Relaxed crystal structures

EuAu4Cd2 (I4/mmm), relaxed in r2SCAN:
{"group": "I4/mmm", "cell": {"a": 7.205, "c": 5.58}, "sites": [["Eu", "2a", 0, 0, 0], ["Cd", "4d", 0, 0.5, 0.25], ["Au", "8h", 0.3048, 0.3048, 0]]}

EuAuSi (Imm2), relaxed in r2SCAN:
{"group": "Imm2", "cell": {"a": 4.496, "b": 7.395, "c": 7.675}, "sites": [["Eu", "2a", 0, 0, 0.54], ["Eu", "2b", 0, 0.5, 0.4569], ["Si", "4d", 0, 0.1775, 0.1654], ["Au", "4d", 0, 0.2836, 0.8337]]}

EuAuGe (P-6m2), relaxed in r2SCAN:
{"group": "P-6m2", "cell": {"a": 4.521, "c": 3.905}, "sites": [["Eu", "1b", 0, 0, 0.5], ["Au", "1c", "1/3", "2/3", 0], ["Ge", "1e", "2/3", "1/3", 0]]}

EuAuSi (P-6m2), relaxed in r2SCAN:
{"group": "P-6m2", "cell": {"a": 4.274, "c": 4.362}, "sites": [["Eu", "1b", 0, 0, 0.5], ["Au", "1c", "1/3", "2/3", 0], ["Si", "1e", "2/3", "1/3", 0]]}

EuAuGe (P63/mmc), relaxed in r2SCAN:
{"group": "P6_3/mmc", "cell": {"a": 4.411, "c": 8.427}, "sites": [["Eu", "2a", 0, 0, 0], ["Au", "2c", "1/3", "2/3", 0.25], ["Ge", "2d", "1/3", "2/3", 0.75]]}

EuAuSi (P63/mmc), relaxed in r2SCAN:
{"group": "P6_3/mmc", "cell": {"a": 4.277, "c": 17.421}, "sites": [["Eu", "2a", 0, 0, 0], ["Eu", "2b", 0, 0, 0.25], ["Au", "4f", "1/3", "2/3", 0.1248], ["Si", "4f", "1/3", "2/3", 0.6253]]}

EuAuSi (P-6m2), relaxed in r2SCAN:
{"group": "P-6m2", "cell": {"a": 4.279, "c": 17.379}, "sites": [["Eu", "2g", 0, 0, 0.1245], ["Eu", "2g", 0, 0, 0.3745], ["Si", "1c", "1/3", "2/3", 0], ["Au", "1e", "2/3", "1/3", 0], ["Au", "2h", "1/3", "2/3", 0.2492], ["Si", "2i", "2/3", "1/3", 0.2506], ["Au", "1d", "1/3", "2/3", 0.5], ["Si", "1f", "2/3", "1/3", 0.5]]}

EuAuGe (R32), relaxed in r2SCAN:
{"group": "R32", "cell": {"a": 7.831, "c": 11.611}, "sites": [["Eu", "9d", 0.6452, 0, 0], ["Au", "9e", 0.3396, 0, 0.5], ["Ge", "3b", 0, 0, 0.5], ["Ge", "6c", 0, 0, 0.1238]]}
